Relaxed structures from a DFT study of the aqueous cleavage of the Ge-Si bond of Ge(OSiH3)2(SiH3)-SiH3 (a cluster model of SiGe under its native oxide) by water; 3 further explicit waters

They can include metastable forms and fragments. Learned potentials proposed many of the starting structures.

The reactants' complex (1 Ge, 20 H, 6 O and 4 Si atoms, singlet), relaxed in B3LYP-D4 in a continuum of water:
31
pbc="F F F"
Si 0.787 1.868 2.204
O -0.066 0.575 1.632
Ge 0.303 -1.179 1.272
Si -1.756 -2.369 1.625
O 0.577 -1.139 -0.537
Si 1.743 -0.435 -1.476
Si 2.392 -1.776 2.324
O -1.982 -0.807 -1.713
O -1.235 0.868 -3.773
O -0.735 2.838 -1.913
O -2.215 1.401 -0.042
H 0.084 2.438 3.378
H 0.889 2.898 1.142
H 2.15 1.434 2.603
H -2.888 -1.438 1.412
H -1.815 -3.506 0.677
H -1.753 -2.865 3.023
H 3.062 -1.065 -1.218
H 1.36 -0.635 -2.892
H 1.842 1.017 -1.18
H 3.49 -0.99 1.715
H 2.604 -3.225 2.092
H 2.287 -1.493 3.775
H -2.191 -0.055 -1.107
H -1.095 -1.085 -1.407
H -1.512 0.188 -3.108
H -0.438 0.503 -4.186
H 0.19 2.771 -1.629
H -0.828 2.169 -2.636
H -1.712 1.983 -0.661
H -1.541 1.113 0.607

The products' complex (1 Ge, 20 H, 6 O and 4 Si atoms, singlet), relaxed in B3LYP-D4 in a continuum of water:
31
pbc="F F F"
Si -0.992 -0.061 -1.976
O -0.195 0.459 -0.615
Ge 0.678 -0.505 0.647
Si 2.95 -1.027 0.103
O -0.396 -1.966 0.73
Si -0.21 -3.585 0.437
Si 2.083 2.691 -1.607
O -2.049 1.215 2.534
O -1.458 2.79 0.311
O -3.007 -1.112 1.365
O 0.496 0.374 2.171
H -0.951 1.039 -2.964
H -2.402 -0.388 -1.653
H -0.324 -1.267 -2.524
H 3.384 -2.095 1.032
H 3.746 0.206 0.282
H 2.963 -1.49 -1.301
H -0.375 -4.341 1.7
H -1.241 -4.012 -0.539
H 1.143 -3.836 -0.12
H 2.322 1.35 -2.194
H 0.794 3.233 -2.097
H 3.184 3.6 -2.015
H -1.974 1.87 1.803
H -2.498 0.437 2.129
H -0.902 2.049 -0.013
H 2.06 2.589 -0.128
H -2.118 -1.451 1.124
H -0.442 0.669 2.352
H -3.437 -0.936 0.514
H -0.833 3.502 0.512

An intermediate (1 Ge, 20 H, 6 O and 4 Si atoms, singlet), relaxed in B3LYP-D4 in a continuum of water:
31
pbc="F F F"
Si -1.009 0.742 -2.655
O -0.805 -0.409 -1.479
Ge 0.693 -1.163 -0.784
Si 0.659 -3.533 -1.052
O 1.99 -0.328 -1.686
Si 3.175 0.798 -1.471
Si 0.877 2.548 1.296
O -1.427 -1.022 2.205
O -2.91 -1.19 0.123
O -1.906 1.249 3.328
O 0.768 -0.625 0.926
H -0.501 0.251 -3.96
H -2.465 0.996 -2.749
H -0.303 1.996 -2.301
H -0.552 -4.024 -0.356
H 1.894 -4.076 -0.443
H 0.599 -3.809 -2.505
H 4.173 0.589 -2.549
H 2.624 2.17 -1.578
H 3.833 0.634 -0.152
H 2.093 3.351 1.734
H 0.384 3.475 0.197
H -0.074 3.046 2.393
H -2.088 -1.124 1.422
H -1.632 -0.136 2.676
H -2.235 -0.941 -0.552
H -3.18 -2.095 -0.101
H -1.797 1.238 4.293
H -1.227 1.877 3.004
H -0.513 -0.902 1.75
H 0.858 0.416 1.024

A reactant or product on its own (1 Ge, 10 H, 3 O and 3 Si atoms, singlet), relaxed in B3LYP-D4 in a continuum of water:
17
pbc="F F F"
O 0.776 1.902 0.999
Ge 0.511 0.164 0.627
Si 2.09 -1.437 1.438
O -1.147 -0.062 1.259
Si -2.56 -0.608 0.603
O 0.313 0.037 -1.156
Si 0.089 1.108 -2.391
H 1.712 2.154 0.944
H 3.409 -1.085 0.866
H 2.096 -1.352 2.915
H 1.631 -2.765 0.97
H -3.57 -0.623 1.687
H -3.019 0.287 -0.489
H -2.395 -1.979 0.059
H -0.199 0.32 -3.613
H 1.311 1.924 -2.608
H -1.049 2.017 -2.108
